Relaxed point defects in Ba2In5P5 (Pnma)

Each is one defect in a periodic cell, named by the atoms that it adds and removes. Nearby atoms may have rearranged, and its site needn't be the most stable one. Unless it was free, the lattice is the bulk crystal's, which may come from another functional.

One P vacancy (Ba24In60P59, charge -2, atomic moments summing to 0.5 μB), relaxed in r2SCAN+rVV10:
143
Lattice="0 -12.5109 0 -17.3158 0 0 0 0 -17.5192" pbc="T T T"
In -11.365 -11.477 -17.433
P -15.298 -5.212 -17.312
P -15.249 -1.01 -17.253
P -15.245 -9.417 -17.239
In -5.712 -9.381 -17.055
In -5.698 -5.214 -17.05
In -5.712 -1.048 -17.054
P -7.178 -11.469 -16.508
In -2.987 -9.385 -16.486
P -7.187 -7.291 -16.497
In -2.964 -5.216 -16.487
P -7.189 -3.138 -16.498
In -2.986 -1.052 -16.487
Ba -16.937 -11.471 -15.375
Ba -16.933 -7.31 -15.38
P -12.078 -7.297 -15.351
Ba -16.928 -3.113 -15.378
P -12.078 -3.134 -15.352
Ba -9.417 -9.384 -15.321
In -13.649 -5.215 -15.312
Ba -9.43 -5.213 -15.261
Ba -9.415 -1.041 -15.318
In -13.582 -9.542 -15.157
In -13.579 -0.886 -15.18
In -5.931 -11.47 -14.21
P -1.83 -9.381 -14.177
In -5.927 -7.294 -14.205
P -1.807 -5.21 -14.17
In -5.927 -3.135 -14.205
P -1.83 -1.044 -14.177
In -3.238 -11.469 -13.614
In -3.232 -7.292 -13.609
In -3.233 -3.132 -13.608
P -15.41 -5.215 -13.378
P -15.557 -9.361 -13.309
P -15.543 -1.067 -13.315
In -12.156 -11.45 -13.034
P -6.775 -9.383 -12.895
P -6.789 -5.215 -12.889
P -6.779 -1.048 -12.896
In -11.89 -7.311 -12.724
In -11.891 -3.109 -12.725
P -10.56 -9.46 -12.212
P -10.569 -0.951 -12.219
In -14.581 -7.314 -12.067
P -10.501 -5.21 -12.126
In -14.581 -3.116 -12.069
In -14.71 -11.468 -11.995
Ba -0.685 -5.209 -11.054
In -5.017 -9.383 -10.98
Ba -0.722 -9.373 -11.039
In -5.03 -5.214 -10.976
In -5.019 -1.047 -10.981
Ba -0.72 -1.046 -11.04
Ba -8.367 -11.47 -10.943
P -3.426 -11.471 -10.95
Ba -8.373 -7.319 -10.935
P -3.427 -7.293 -10.949
Ba -8.377 -3.105 -10.939
P -3.427 -3.136 -10.948
In -11.692 -9.437 -9.885
In -11.692 -0.984 -9.886
P -15.863 -7.291 -9.763
In -11.666 -5.211 -9.822
P -15.861 -3.132 -9.767
P -15.949 -11.466 -9.68
In -14.406 -9.4 -9.225
In -14.383 -5.211 -9.222
In -14.406 -1.022 -9.226
P -6.668 -9.384 -8.982
P -6.686 -5.211 -8.986
P -6.667 -1.043 -8.982
P -10.681 -11.467 -8.589
P -10.707 -7.331 -8.618
P -10.709 -3.091 -8.618
In -2.944 -11.469 -8.282
In -2.95 -7.293 -8.279
In -2.95 -3.132 -8.278
In -5.685 -11.469 -7.742
P -1.469 -9.38 -7.716
In -5.693 -7.293 -7.746
P -1.457 -5.213 -7.727
In -5.692 -3.133 -7.746
P -1.467 -1.047 -7.719
Ba -9.015 -9.379 -6.654
Ba -9.035 -5.213 -6.665
Ba -9.015 -1.043 -6.653
In -12.316 -11.466 -6.574
P -13.91 -9.386 -6.568
In -12.315 -7.307 -6.576
P -13.899 -5.211 -6.561
In -12.316 -3.114 -6.574
P -13.911 -1.035 -6.569
Ba -16.586 -7.3 -6.459
Ba -16.584 -3.126 -6.464
Ba -16.608 -11.47 -6.403
P -6.84 -11.469 -5.423
In -2.729 -9.38 -5.423
P -6.84 -7.291 -5.423
In -2.716 -5.211 -5.426
P -6.841 -3.134 -5.424
In -2.728 -1.041 -5.426
In -5.416 -5.213 -4.85
In -5.427 -9.382 -4.848
In -5.426 -1.046 -4.849
P -10.544 -11.465 -4.677
P -10.555 -7.308 -4.672
P -10.554 -3.116 -4.672
P -1.861 -11.466 -4.116
P -1.853 -7.301 -4.119
P -1.853 -3.12 -4.12
In -14.052 -9.394 -3.891
In -14.059 -5.214 -3.881
In -14.054 -1.036 -3.892
In -11.359 -5.213 -3.355
P -15.435 -11.471 -3.271
In -11.367 -9.42 -3.294
P -15.463 -7.307 -3.314
P -15.464 -3.123 -3.317
In -11.369 -1.003 -3.295
Ba -7.998 -11.474 -2.291
Ba -7.941 -7.292 -2.284
Ba -7.944 -3.148 -2.286
In -3.63 -11.467 -2.205
P -5.22 -9.381 -2.199
In -3.619 -7.304 -2.206
P -5.203 -5.213 -2.198
In -3.62 -3.123 -2.208
P -5.22 -1.044 -2.198
Ba -0.263 -9.401 -2.073
Ba -0.306 -5.214 -2.113
Ba -0.269 -1.028 -2.078
P -10.055 -9.352 -1.09
P -10.106 -5.218 -1.056
P -10.053 -1.082 -1.095
In -14.056 -11.466 -0.966
In -14.311 -7.333 -0.966
In -14.31 -3.092 -0.97
In -11.567 -7.321 -0.502
In -11.566 -3.113 -0.504
P -2.004 -11.471 -0.193
P -1.986 -7.305 -0.196
P -1.985 -3.129 -0.199

One interstitial Ba atom (Ba25In60P60, charge +2), loosely relaxed in r2SCAN+rVV10:
145
Lattice="0 -12.5109 0 -17.3158 0 0 0 0 -17.5192" pbc="T T T"
P -15.375 -9.383 -17.35
P -15.319 -5.207 -17.337
P -15.32 -1.046 -17.338
In -5.68 -9.384 -17.034
In -5.722 -5.216 -17.023
In -5.72 -1.042 -17.023
P -7.169 -11.449 -16.479
In -2.969 -9.386 -16.46
P -7.169 -7.321 -16.476
In -2.985 -5.208 -16.442
P -7.223 -3.129 -16.403
In -2.982 -1.052 -16.443
Ba -9.617 -5.496 -15.757
Ba -9.616 -0.75 -15.756
Ba -16.976 -11.46 -15.4
P -12.138 -11.424 -15.397
In -13.741 -9.383 -15.353
Ba -16.981 -7.307 -15.403
P -12.134 -7.344 -15.4
Ba -16.968 -3.129 -15.419
P -12.002 -3.129 -15.352
In -13.659 -5.203 -15.348
In -13.66 -1.057 -15.348
Ba -9.344 -9.385 -15.218
In -5.577 -3.129 -14.272
In -5.926 -11.481 -14.168
In -5.922 -7.293 -14.169
P -1.826 -9.387 -14.146
P -1.766 -5.252 -14.149
P -1.765 -1.003 -14.149
In -3.231 -11.467 -13.569
In -3.227 -7.304 -13.568
Ba -8.767 -3.129 -13.587
In -2.994 -3.128 -13.478
P -15.437 -9.381 -13.397
P -15.427 -5.228 -13.438
P -15.426 -1.032 -13.436
P -6.762 -9.387 -12.868
P -6.621 -5.141 -12.83
P -6.624 -1.122 -12.828
In -11.887 -11.449 -12.723
In -11.885 -7.317 -12.725
In -12.055 -3.128 -12.589
In -14.576 -11.472 -12.104
P -10.456 -9.383 -12.136
In -14.573 -7.294 -12.103
P -10.504 -5.19 -12.132
In -14.731 -3.131 -12.104
P -10.506 -1.064 -12.133
Ba -0.706 -9.38 -11.036
Ba -0.716 -5.24 -10.986
Ba -0.716 -1.01 -10.988
Ba -8.299 -11.496 -10.916
P -3.4 -11.457 -10.913
In -5.006 -9.386 -10.941
Ba -8.297 -7.275 -10.917
P -3.399 -7.315 -10.914
In -4.939 -5.214 -10.889
P -3.358 -3.13 -10.875
In -4.941 -1.047 -10.889
Ba -8.228 -3.132 -10.338
P -15.837 -11.461 -9.814
In -11.63 -9.382 -9.826
P -15.837 -7.303 -9.813
In -11.656 -5.226 -9.797
P -15.882 -3.126 -9.783
In -11.656 -1.028 -9.796
In -14.354 -9.382 -9.259
In -14.385 -5.208 -9.253
In -14.385 -1.045 -9.253
P -6.668 -9.386 -8.961
P -6.568 -5.251 -8.876
P -6.569 -1.009 -8.877
P -10.653 -11.47 -8.594
P -10.651 -7.294 -8.593
P -10.721 -3.127 -8.538
In -2.927 -11.448 -8.248
In -2.928 -7.32 -8.248
In -2.892 -3.129 -8.228
In -5.645 -11.412 -7.673
P -1.438 -9.384 -7.7
In -5.645 -7.362 -7.674
P -1.458 -5.23 -7.693
P -1.458 -1.029 -7.695
In -5.603 -3.131 -7.64
Ba -9.006 -9.383 -6.657
In -12.314 -11.458 -6.601
P -13.899 -9.38 -6.6
In -12.313 -7.304 -6.6
P -13.918 -5.222 -6.606
Ba -9.009 -5.23 -6.597
In -12.36 -3.127 -6.558
P -13.917 -1.031 -6.605
Ba -9.009 -1.023 -6.598
Ba -16.591 -11.465 -6.499
Ba -16.593 -7.306 -6.496
Ba -16.616 -3.129 -6.481
P -6.848 -11.455 -5.39
In -2.731 -9.381 -5.414
P -6.848 -7.314 -5.39
In -2.752 -5.215 -5.411
P -6.859 -3.128 -5.386
In -2.75 -1.034 -5.412
In -5.42 -9.385 -4.813
In -5.444 -5.221 -4.826
In -5.443 -1.037 -4.826
P -10.565 -11.46 -4.68
P -10.564 -7.304 -4.679
P -10.582 -3.125 -4.676
P -1.915 -11.47 -4.099
P -1.916 -7.291 -4.1
P -1.918 -3.125 -4.106
In -14.159 -5.222 -3.958
In -14.159 -1.035 -3.957
In -14.109 -9.384 -3.941
P -15.55 -11.458 -3.382
In -11.409 -9.384 -3.376
P -15.55 -7.311 -3.383
In -11.469 -5.221 -3.439
P -15.549 -3.13 -3.377
In -11.47 -1.033 -3.436
Ba -7.928 -11.457 -2.304
Ba -7.927 -7.318 -2.303
Ba -7.94 -3.131 -2.293
In -3.667 -11.474 -2.18
P -5.242 -9.382 -2.164
In -3.668 -7.289 -2.181
P -5.265 -5.206 -2.16
In -3.669 -3.127 -2.186
P -5.263 -1.046 -2.16
Ba -0.397 -9.382 -2.132
Ba -0.381 -5.213 -2.125
Ba -0.381 -1.042 -2.124
P -10.207 -5.233 -1.184
P -10.207 -1.021 -1.181
In -14.417 -11.463 -1.071
P -10.126 -9.383 -1.067
In -14.418 -7.3 -1.072
In -14.392 -3.126 -1.078
In -11.693 -11.405 -0.599
In -11.694 -7.361 -0.604
In -11.673 -3.128 -0.57
P -2.027 -11.481 -0.175
P -2.029 -7.289 -0.175
P -2.031 -3.13 -0.174

One interstitial In atom (Ba24In61P60, charge +1), relaxed in r2SCAN+rVV10:
145
Lattice="0 -12.5109 0 -17.3158 0 0 0 0 -17.5192" pbc="T T T"
P -15.243 -9.375 -17.39
P -15.246 -1.074 -17.391
P -15.305 -5.222 -17.333
In -5.692 -9.388 -17.046
In -5.672 -5.223 -17.042
In -5.692 -1.059 -17.047
P -7.163 -11.48 -16.494
In -2.973 -9.382 -16.461
P -7.165 -7.298 -16.501
In -2.945 -5.228 -16.482
P -7.167 -3.15 -16.504
In -2.974 -1.076 -16.458
Ba -16.985 -11.48 -15.838
P -11.995 -11.481 -15.429
In -13.608 -9.427 -15.388
Ba -16.933 -7.332 -15.375
P -12.063 -7.316 -15.377
Ba -16.939 -3.125 -15.377
P -12.062 -3.136 -15.376
In -13.607 -1.025 -15.393
Ba -9.315 -9.367 -15.302
In -13.648 -5.225 -15.345
Ba -9.361 -5.224 -15.258
Ba -9.314 -1.074 -15.301
In -5.897 -11.478 -14.197
P -1.77 -9.406 -14.152
In -5.908 -7.311 -14.201
P -1.792 -5.227 -14.164
In -5.907 -3.14 -14.202
P -1.766 -1.049 -14.151
In -3.205 -11.484 -13.583
In -3.213 -7.317 -13.608
In -3.212 -3.139 -13.606
P -15.258 -9.508 -13.4
P -15.403 -5.229 -13.416
P -15.26 -0.948 -13.404
In -11.58 -11.481 -12.851
P -6.775 -9.395 -12.902
P -6.792 -5.227 -12.916
P -6.77 -1.059 -12.903
In -16.956 -11.484 -12.672
In -11.902 -7.316 -12.723
In -11.902 -3.132 -12.722
P -10.408 -9.344 -12.145
In -14.591 -7.324 -12.092
P -10.506 -5.224 -12.148
In -14.592 -3.134 -12.096
P -10.406 -1.107 -12.145
In -14.103 -11.489 -11.912
Ba -0.729 -5.227 -11.054
In -5.057 -9.389 -10.962
In -5.083 -5.229 -10.967
In -5.056 -1.065 -10.96
Ba -8.302 -11.484 -10.891
P -3.485 -11.481 -10.914
Ba -8.32 -7.294 -10.903
P -3.494 -7.279 -10.931
Ba -8.317 -3.157 -10.907
P -3.494 -3.177 -10.932
Ba -0.994 -9.266 -10.776
Ba -0.999 -1.182 -10.765
P -15.834 -11.484 -9.868
In -11.647 -9.396 -9.856
In -11.643 -1.057 -9.857
P -15.878 -7.312 -9.82
In -11.664 -5.226 -9.836
P -15.876 -3.141 -9.821
In -14.382 -9.379 -9.264
In -14.392 -5.229 -9.271
In -14.38 -1.077 -9.262
P -6.692 -9.391 -8.956
P -6.706 -5.228 -8.956
P -6.692 -1.064 -8.955
P -10.688 -11.482 -8.612
P -10.69 -7.312 -8.604
P -10.688 -3.142 -8.604
In -3.02 -11.481 -8.221
In -3.013 -7.278 -8.238
In -3.015 -3.178 -8.236
In -5.743 -11.484 -7.714
P -1.532 -9.388 -7.666
In -5.735 -7.308 -7.714
P -1.482 -5.228 -7.729
In -5.738 -3.149 -7.715
P -1.536 -1.067 -7.661
Ba -9.037 -9.396 -6.654
Ba -9.038 -5.225 -6.654
Ba -9.037 -1.057 -6.654
In -12.328 -11.482 -6.603
P -13.916 -9.395 -6.611
In -12.328 -7.309 -6.6
P -13.918 -5.225 -6.615
In -12.325 -3.142 -6.597
P -13.915 -1.058 -6.611
Ba -16.601 -11.484 -6.52
Ba -16.61 -7.312 -6.486
Ba -16.611 -3.151 -6.486
P -6.881 -11.482 -5.397
In -2.783 -9.384 -5.39
P -6.876 -7.304 -5.402
In -2.752 -5.224 -5.425
P -6.879 -3.151 -5.401
In -2.786 -1.061 -5.386
In -5.472 -9.39 -4.837
In -5.443 -5.226 -4.841
In -5.474 -1.065 -4.836
P -10.574 -11.482 -4.681
P -10.57 -7.308 -4.682
P -10.568 -3.144 -4.68
P -1.91 -11.478 -4.123
P -1.889 -7.303 -4.122
P -1.89 -3.145 -4.123
In -14.084 -5.227 -3.961
In -14.091 -9.391 -3.95
In -14.093 -1.063 -3.949
P -15.508 -11.483 -3.392
In -11.396 -9.391 -3.372
P -15.501 -7.307 -3.378
In -11.394 -5.229 -3.359
P -15.501 -3.151 -3.379
In -11.397 -1.067 -3.371
Ba -7.92 -11.486 -2.278
Ba -7.918 -7.306 -2.284
Ba -7.92 -3.156 -2.282
In -3.688 -11.481 -2.233
P -5.24 -9.381 -2.186
Ba -0.347 -9.387 -2.174
In -3.631 -7.308 -2.19
P -5.215 -5.225 -2.186
In -3.633 -3.142 -2.192
P -5.242 -1.069 -2.185
Ba -0.348 -1.065 -2.176
Ba -0.337 -5.226 -2.124
In -14.281 -11.479 -1.116
P -10.1 -9.385 -1.089
In -14.303 -7.27 -1.087
P -10.1 -5.228 -1.074
In -14.304 -3.177 -1.088
P -10.102 -1.068 -1.088
In -11.549 -11.482 -0.565
In -11.581 -7.305 -0.524
In -11.581 -3.152 -0.524
P -2.072 -11.485 -0.241
P -1.975 -7.32 -0.192
P -1.977 -3.134 -0.195

One interstitial In atom (Ba24In61P60, charge +3), relaxed in r2SCAN+rVV10:
145
Lattice="0 -12.5109 0 -17.3158 0 0 0 0 -17.5192" pbc="T T T"
P -15.324 -9.39 -17.333
P -15.325 -5.202 -17.334
P -15.372 -1.042 -17.325
In -5.941 -1.043 -17.188
In -5.759 -9.35 -17.118
In -5.758 -5.248 -17.117
In -2.66 -1.045 -16.691
P -7.273 -11.419 -16.511
In -3.042 -9.341 -16.468
P -7.234 -7.3 -16.477
In -3.041 -5.265 -16.468
P -7.271 -3.18 -16.511
Ba -16.96 -11.438 -15.389
Ba -16.923 -7.301 -15.427
Ba -16.963 -3.163 -15.389
P -12.128 -11.489 -15.339
In -13.694 -9.395 -15.319
Ba -9.512 -9.36 -15.279
P -12.126 -7.299 -15.341
In -13.696 -5.204 -15.319
Ba -9.511 -5.232 -15.277
P -12.127 -3.114 -15.34
In -13.735 -1.046 -15.32
Ba -9.473 -1.039 -15.276
In -4.575 -1.047 -14.65
In -6.019 -11.129 -14.251
P -1.788 -9.322 -14.189
In -5.924 -7.3 -14.228
P -1.79 -5.28 -14.187
In -6.025 -3.469 -14.246
P -1.939 -1.044 -14.108
In -3.252 -7.303 -13.56
In -3.197 -11.24 -13.46
In -3.2 -3.363 -13.459
P -15.439 -9.392 -13.385
P -15.44 -5.214 -13.386
P -15.516 -1.047 -13.392
P -6.615 -1.047 -12.992
P -6.795 -9.286 -12.795
P -6.799 -5.32 -12.796
In -11.894 -11.491 -12.681
In -11.902 -7.3 -12.68
In -11.895 -3.108 -12.682
In -14.588 -11.489 -12.093
P -10.489 -9.395 -12.128
In -14.582 -7.303 -12.083
P -10.49 -5.204 -12.127
In -14.589 -3.118 -12.094
P -10.42 -1.045 -12.136
Ba -0.647 -9.367 -10.995
Ba -0.647 -5.224 -10.994
Ba -0.675 -1.043 -10.96
Ba -8.321 -11.451 -10.879
P -3.441 -11.45 -10.907
In -5.005 -9.342 -10.888
P -3.391 -7.299 -10.921
In -5.008 -5.258 -10.888
Ba -8.324 -3.152 -10.877
P -3.44 -3.153 -10.907
In -4.987 -1.048 -10.932
Ba -8.401 -7.301 -10.809
P -15.822 -11.475 -9.785
In -11.631 -9.388 -9.799
P -15.823 -7.298 -9.778
In -11.632 -5.202 -9.8
P -15.822 -3.12 -9.786
In -11.594 -1.042 -9.805
In -14.346 -9.387 -9.237
In -14.347 -5.208 -9.236
In -14.32 -1.043 -9.246
P -6.663 -1.044 -8.99
P -6.662 -9.382 -8.93
P -6.662 -5.218 -8.929
P -10.636 -11.464 -8.568
P -10.677 -7.295 -8.551
P -10.635 -3.13 -8.565
In -2.938 -11.463 -8.208
In -2.935 -7.3 -8.24
In -2.937 -3.135 -8.21
In -5.686 -11.477 -7.734
P -1.447 -9.387 -7.717
In -5.672 -7.3 -7.697
P -1.448 -5.213 -7.716
In -5.686 -3.124 -7.734
P -1.459 -1.044 -7.703
In -12.286 -11.463 -6.566
P -13.877 -9.384 -6.578
Ba -9.016 -9.379 -6.616
P -13.878 -5.207 -6.577
Ba -9.017 -5.216 -6.615
In -12.287 -3.129 -6.565
P -13.859 -1.041 -6.586
Ba -9.008 -1.041 -6.631
Ba -16.548 -11.473 -6.501
Ba -16.562 -7.301 -6.493
In -12.306 -7.296 -6.544
Ba -16.548 -3.128 -6.504
P -6.834 -11.476 -5.415
In -2.73 -9.373 -5.43
P -6.851 -7.299 -5.399
In -2.73 -5.219 -5.431
P -6.834 -3.121 -5.417
In -2.715 -1.04 -5.401
In -5.428 -9.38 -4.871
In -5.428 -5.218 -4.872
In -5.425 -1.044 -4.873
P -10.541 -11.467 -4.631
P -10.55 -7.297 -4.622
P -10.543 -3.127 -4.63
P -1.895 -11.457 -4.113
P -1.886 -7.296 -4.126
P -1.895 -3.134 -4.115
In -14.084 -9.391 -3.93
In -14.086 -5.206 -3.929
In -14.077 -1.043 -3.936
P -15.497 -11.473 -3.372
P -15.491 -7.3 -3.374
P -15.499 -3.124 -3.373
In -11.408 -9.385 -3.328
In -11.41 -5.212 -3.325
In -11.398 -1.043 -3.327
Ba -8.028 -11.444 -2.358
Ba -8.029 -3.161 -2.36
Ba -8.007 -7.299 -2.302
In -3.669 -11.43 -2.236
P -5.26 -9.369 -2.205
Ba -0.317 -9.367 -2.162
In -3.653 -7.296 -2.226
P -5.262 -5.223 -2.205
Ba -0.318 -5.228 -2.163
In -3.67 -3.165 -2.238
Ba -0.311 -1.041 -2.201
P -5.207 -1.042 -2.145
In -14.355 -7.296 -1.052
In -14.362 -11.48 -1.048
P -10.157 -9.385 -1.031
P -10.157 -5.211 -1.028
In -14.361 -3.111 -1.048
P -10.121 -1.043 -1.032
In -11.635 -11.481 -0.495
In -11.641 -7.298 -0.498
In -11.635 -3.116 -0.495
P -2.014 -11.401 -0.225
P -2.026 -7.302 -0.205
P -2.017 -3.199 -0.226

One interstitial In atom (Ba24In61P60, charge -1), loosely relaxed in r2SCAN+rVV10:
145
Lattice="0 -12.5109 0 -17.3158 0 0 0 0 -17.5192" pbc="T T T"
In -10.058 -3.072 -17.453
P -15.326 -9.411 -17.259
P -15.282 -5.225 -17.269
P -15.439 -0.928 -17.24
In -5.738 -5.222 -17.107
In -5.708 -1.011 -17.098
In -5.715 -9.367 -17.046
P -7.164 -3.107 -16.578
P -7.207 -11.455 -16.516
In -2.984 -9.374 -16.51
P -7.222 -7.297 -16.519
In -3.011 -5.215 -16.514
In -2.989 -1.033 -16.512
Ba -16.997 -7.313 -15.363
Ba -16.98 -3.137 -15.371
P -12.121 -11.527 -15.301
Ba -17.042 -11.445 -15.323
Ba -9.431 -9.376 -15.254
P -12.17 -7.347 -15.257
In -13.7 -9.44 -15.243
In -13.798 -1.047 -15.211
In -13.834 -5.283 -15.053
Ba -9.492 -5.261 -15.142
P -12.371 -3.148 -15.119
Ba -9.366 -0.986 -15.046
In -5.95 -11.457 -14.228
P -1.874 -9.369 -14.17
In -5.972 -7.295 -14.23
P -1.862 -5.212 -14.196
In -5.958 -3.134 -14.244
P -1.867 -1.048 -14.183
In -3.27 -11.47 -13.616
In -3.285 -7.285 -13.623
In -3.27 -3.133 -13.631
P -15.481 -9.399 -13.33
P -15.568 -1.04 -13.281
P -15.612 -5.254 -13.21
P -6.826 -9.383 -12.912
P -6.829 -5.207 -12.915
P -6.798 -1.047 -12.911
In -11.947 -11.493 -12.65
In -11.95 -7.333 -12.64
In -12.032 -3.134 -12.578
P -10.526 -9.41 -12.087
P -10.572 -5.215 -12.066
In -14.633 -11.483 -12.017
In -14.628 -7.333 -11.974
In -14.697 -3.131 -11.956
P -10.557 -1.069 -12.048
P -3.46 -11.462 -10.966
In -5.06 -9.383 -11.003
Ba -0.737 -9.378 -11.049
P -3.468 -7.301 -10.97
In -5.059 -5.216 -11.003
Ba -0.784 -5.225 -11.026
P -3.463 -3.131 -10.978
In -5.042 -1.04 -10.994
Ba -0.765 -1.035 -11.045
Ba -8.368 -11.479 -10.894
Ba -8.387 -7.299 -10.902
Ba -8.378 -3.138 -10.894
In -11.697 -9.39 -9.776
In -11.724 -5.22 -9.761
P -15.917 -11.463 -9.736
P -15.925 -7.31 -9.703
P -15.973 -3.127 -9.676
In -11.713 -1.049 -9.748
In -14.424 -9.389 -9.19
In -14.449 -5.206 -9.173
In -14.447 -1.049 -9.203
P -6.695 -9.384 -8.994
P -6.686 -5.219 -8.993
P -6.677 -1.042 -8.993
P -10.705 -11.47 -8.552
P -10.717 -7.303 -8.551
P -10.707 -3.137 -8.556
In -2.96 -11.455 -8.299
In -2.96 -7.305 -8.303
In -2.938 -3.128 -8.31
In -5.694 -11.459 -7.77
P -1.464 -9.38 -7.757
In -5.689 -7.307 -7.779
In -5.662 -3.132 -7.809
P -1.475 -1.031 -7.758
P -1.475 -5.222 -7.749
Ba -9.038 -9.384 -6.644
Ba -9.019 -5.219 -6.634
In -12.338 -3.125 -6.553
P -13.916 -1.029 -6.558
Ba -9.018 -1.031 -6.649
In -12.326 -11.451 -6.533
P -13.934 -9.383 -6.539
In -12.344 -7.302 -6.532
P -13.924 -5.207 -6.511
Ba -16.636 -3.124 -6.457
Ba -16.605 -11.47 -6.45
Ba -16.599 -7.296 -6.431
In -2.702 -9.368 -5.459
P -6.82 -7.31 -5.464
In -2.716 -5.213 -5.457
P -6.78 -3.121 -5.51
In -2.708 -1.028 -5.461
P -6.828 -11.453 -5.446
In -5.386 -9.382 -4.88
In -5.402 -5.228 -4.895
In -5.393 -1.016 -4.899
P -10.567 -7.311 -4.659
P -10.541 -3.099 -4.701
P -10.572 -11.466 -4.638
P -1.833 -11.452 -4.162
P -1.826 -7.288 -4.154
P -1.869 -3.122 -4.157
In -14.07 -9.367 -3.878
In -14.075 -1.023 -3.924
In -14.019 -5.172 -3.825
P -15.533 -3.108 -3.386
P -15.473 -11.46 -3.303
In -11.379 -9.382 -3.3
P -15.458 -7.266 -3.305
In -11.271 -5.169 -3.335
In -11.385 -1.087 -3.307
Ba -7.736 -3.063 -2.541
Ba -7.802 -7.425 -2.389
Ba -7.849 -11.374 -2.338
In -3.577 -11.452 -2.233
P -5.142 -9.377 -2.217
In -3.577 -7.284 -2.235
P -5.176 -5.218 -2.243
In -3.609 -3.123 -2.233
P -5.167 -1.007 -2.241
Ba -0.297 -9.372 -2.112
Ba -0.297 -5.196 -2.107
Ba -0.351 -1.023 -2.129
P -9.609 -5.273 -1.386
P -9.915 -0.883 -1.227
In -14.359 -2.774 -1.106
In -14.317 -11.45 -0.98
P -10.125 -9.369 -1.003
In -14.3 -7.363 -0.972
In -11.56 -11.508 -0.465
In -11.482 -7.193 -0.482
P -1.981 -11.453 -0.207
P -1.975 -7.292 -0.207
In -12.515 -4.515 -0.172
P -1.999 -3.125 -0.208

One interstitial In atom (Ba24In61P60, charge -3), loosely relaxed in r2SCAN+rVV10:
145
Lattice="0 -12.5109 0 -17.3158 0 0 0 0 -17.5192" pbc="T T T"
P -15.496 -9.313 -17.38
P -15.539 -1.049 -17.393
P -15.337 -5.235 -17.323
In -5.646 -9.454 -17.094
In -5.634 -5.192 -17.107
In -5.705 -1.059 -17.068
P -7.024 -7.306 -16.588
P -7.166 -11.487 -16.517
In -2.949 -9.41 -16.511
In -2.951 -5.224 -16.507
P -7.148 -3.177 -16.537
In -2.995 -1.06 -16.524
Ba -16.978 -11.502 -15.377
Ba -16.996 -7.29 -15.372
Ba -17.087 -3.153 -15.384
P -11.09 -11.223 -15.319
In -13.924 -9.371 -15.277
P -12.21 -7.427 -15.303
In -13.689 -5.236 -15.292
P -11.567 -3.591 -15.341
In -13.488 -12.109 -15.222
Ba -9.154 -5.38 -15.189
In -13.987 -2.208 -15.177
Ba -9.37 -1.197 -15.206
Ba -9.075 -9.189 -15.116
In -5.943 -11.494 -14.213
P -1.841 -9.411 -14.185
In -5.866 -7.309 -14.236
P -1.856 -5.228 -14.163
In -5.941 -3.152 -14.218
P -1.903 -1.053 -14.209
In -3.264 -11.478 -13.615
In -3.209 -7.33 -13.592
In -3.264 -3.139 -13.611
P -15.46 -5.258 -13.328
P -15.63 -9.31 -13.246
P -15.967 -1.023 -13.104
P -6.73 -9.378 -12.871
P -6.76 -5.255 -12.884
P -6.778 -1.072 -12.885
In -11.858 -11.461 -12.755
In -11.937 -3.125 -12.753
In -11.934 -7.333 -12.686
In -14.682 -11.519 -12.163
P -10.529 -5.232 -12.092
In -14.693 -3.046 -12.138
P -10.508 -1.067 -12.075
P -10.492 -9.383 -12.044
In -14.619 -7.307 -12.012
Ba -0.628 -5.215 -11.09
Ba -0.695 -9.411 -11.049
In -5.02 -5.242 -10.961
In -5.033 -1.067 -10.968
Ba -8.349 -11.486 -10.92
P -3.454 -11.479 -10.942
In -5.011 -9.388 -10.948
Ba -8.356 -7.306 -10.872
P -3.418 -7.312 -10.943
Ba -8.364 -3.153 -10.911
P -3.449 -3.16 -10.945
Ba -0.845 -1.056 -10.931
In -11.653 -9.388 -9.767
In -11.656 -5.231 -9.79
In -11.663 -1.059 -9.79
P -15.841 -11.465 -9.736
P -15.868 -7.305 -9.695
P -15.852 -3.148 -9.726
In -14.376 -9.399 -9.219
In -14.375 -5.212 -9.218
In -14.388 -1.048 -9.241
P -6.675 -9.399 -8.963
P -6.672 -5.23 -8.964
P -6.682 -1.061 -8.969
P -10.669 -11.489 -8.548
P -10.67 -7.304 -8.534
P -10.673 -3.14 -8.547
In -2.967 -11.479 -8.275
In -2.945 -7.312 -8.292
In -2.966 -3.152 -8.281
In -5.701 -11.489 -7.734
P -1.474 -9.4 -7.733
In -5.684 -7.317 -7.734
P -1.471 -5.227 -7.744
In -5.699 -3.14 -7.733
P -1.495 -1.06 -7.702
P -13.888 -9.393 -6.552
Ba -9.024 -9.399 -6.629
P -13.895 -5.222 -6.555
Ba -9.024 -5.223 -6.628
P -13.9 -1.055 -6.559
Ba -9.026 -1.058 -6.625
Ba -16.587 -11.481 -6.474
In -12.311 -11.483 -6.542
Ba -16.596 -7.31 -6.471
In -12.314 -7.305 -6.54
Ba -16.595 -3.146 -6.479
In -12.314 -3.139 -6.541
In -2.748 -9.386 -5.452
In -2.746 -5.225 -5.459
P -6.858 -11.482 -5.419
P -6.856 -7.314 -5.426
P -6.862 -3.145 -5.419
In -2.762 -1.061 -5.435
In -5.44 -9.399 -4.862
In -5.439 -5.229 -4.871
In -5.453 -1.06 -4.848
P -10.551 -11.486 -4.631
P -10.545 -7.308 -4.648
P -10.56 -3.144 -4.625
P -1.905 -11.476 -4.162
P -1.897 -3.153 -4.152
P -1.898 -7.301 -4.145
In -14.07 -9.394 -3.895
In -14.077 -5.22 -3.9
In -14.091 -1.047 -3.894
P -15.496 -7.308 -3.38
P -15.493 -3.147 -3.363
P -15.48 -11.466 -3.336
In -11.38 -9.388 -3.313
In -11.391 -5.245 -3.299
In -11.405 -1.059 -3.295
Ba -7.986 -11.494 -2.257
Ba -7.966 -7.315 -2.281
Ba -8.002 -3.161 -2.261
In -3.647 -11.487 -2.225
P -5.226 -9.4 -2.223
Ba -0.361 -9.395 -2.159
In -3.649 -7.306 -2.216
P -5.234 -5.223 -2.231
In -3.65 -3.144 -2.233
P -5.245 -1.061 -2.212
Ba -0.358 -1.054 -2.172
Ba -0.318 -5.226 -2.115
P -10.108 -9.38 -1.067
In -14.373 -7.304 -1.026
P -10.142 -5.258 -1.034
In -14.39 -3.09 -0.981
P -10.139 -1.066 -1.045
In -14.394 -11.466 -0.925
In -11.572 -11.453 -0.357
In -11.633 -7.348 -0.41
In -11.628 -3.15 -0.403
P -2.004 -11.492 -0.236
P -2.001 -7.31 -0.225
P -2.015 -3.14 -0.246
